Relaxed surfaces of OMg4 (R-3m)

Miller indices refer to the conventional cell with roughly a = 3.1 Å, c = 30.8 Å. A slab's termination, or an adsorbate's site, needn't be the most stable one. Unless it was free, the lattice is the bulk crystal's, which may come from another functional.

A (01-15) slab (24 Mg and 6 O atoms), relaxed in r2SCAN:
30
Lattice="3.1042 0 0 1.5521 11.1235 0 0 0 27.2782" pbc="T T F"
Mg 3.104 2.103 7.195
Mg 3.104 10.464 7.271
Mg 1.552 4.889 7.415
O 1.552 9.06 7.658
Mg 3.104 7.625 7.796
Mg 1.552 9.388 9.709
Mg 1.552 1.046 9.822
Mg 3.104 3.752 9.943
O 3.104 7.904 10.004
Mg 1.552 6.443 10.256
Mg 3.104 8.276 12.118
Mg 1.552 11.002 12.32
O 1.552 6.798 12.42
Mg 1.552 2.637 12.466
Mg 3.104 5.33 12.716
Mg 1.552 7.171 14.562
Mg 3.104 9.864 14.812
O 3.104 5.703 14.858
Mg 3.104 1.499 14.958
Mg 1.552 4.225 15.16
Mg 3.104 6.058 17.022
O 1.552 4.597 17.274
Mg 1.552 8.749 17.335
Mg 1.552 0.331 17.456
Mg 3.104 3.113 17.569
Mg 1.552 4.876 19.482
O 3.104 3.441 19.62
Mg 3.104 7.612 19.863
Mg 1.552 2.037 20.008
Mg 1.552 10.398 20.083

A (0001) slab (8 Mg and 2 O atoms), relaxed in r2SCAN:
10
Lattice="3.1042 0 0 -1.5521 2.6884 0 0 0 32.0919" pbc="T T F"
Mg 0 0 7.126
Mg 1.552 0.896 9.747
O 0 1.792 11.003
Mg 0 0 12.2
Mg 1.552 0.896 14.76
Mg 0 1.792 17.332
Mg 0 0 19.892
O 1.552 0.896 21.089
Mg 0 1.792 22.345
Mg 0 0 24.966

A (01-12) slab (24 Mg and 6 O atoms), relaxed in r2SCAN:
30
Lattice="3.1042 0 0 0 10.3378 0 0 0 29.7724" pbc="T T F"
Mg 0 2.976 7.049
Mg 1.552 0.383 7.691
O 0 9.475 8.427
Mg 1.552 8.138 8.923
Mg 0 5.416 9.112
Mg 1.552 2.741 9.757
Mg 0 0.007 10.316
O 1.552 8.965 10.969
Mg 0 7.616 11.576
Mg 1.552 4.942 11.905
Mg 0 2.215 12.453
Mg 1.552 9.847 12.923
O 0 8.482 13.579
Mg 1.552 7.118 14.216
Mg 0 4.432 14.621
Mg 1.552 1.712 15.151
Mg 0 9.363 15.556
O 1.552 7.999 16.193
Mg 0 6.634 16.849
Mg 1.552 3.929 17.32
Mg 0 1.201 17.868
Mg 1.552 8.865 18.196
O 0 7.516 18.804
Mg 1.552 6.136 19.456
Mg 0 3.402 20.015
Mg 1.552 0.727 20.661
Mg 0 8.343 20.85
O 1.552 7.005 21.345
Mg 0 5.76 22.082
Mg 1.552 3.167 22.724

A (01-18) slab (24 Mg and 6 O atoms), relaxed in r2SCAN:
30
Lattice="3.1042 0 0 0 12.4519 0 0 0 26.7499" pbc="T T F"
Mg 0 5.369 7.107
Mg 1.552 7.974 7.967
Mg 1.552 10.849 7.974
O 0 9.401 8.087
Mg 0 1.087 8.391
Mg 1.552 3.718 9.184
Mg 0 6.335 10.119
O 1.552 7.835 10.171
Mg 0 9.339 10.171
Mg 1.552 12.018 10.813
Mg 0 2.19 11.447
Mg 1.552 4.75 12.289
O 0 6.25 12.29
Mg 1.552 7.769 12.297
Mg 0 10.382 13.041
Mg 1.552 0.592 13.709
Mg 0 3.205 14.453
O 1.552 4.724 14.46
Mg 0 6.224 14.461
Mg 1.552 8.784 15.302
Mg 0 11.408 15.937
Mg 1.552 1.635 16.579
O 0 3.139 16.579
Mg 1.552 4.639 16.631
Mg 0 7.256 17.565
Mg 1.552 9.887 18.359
O 1.552 1.573 18.662
Mg 0 0.125 18.776
Mg 0 3 18.783
Mg 1.552 5.605 19.643
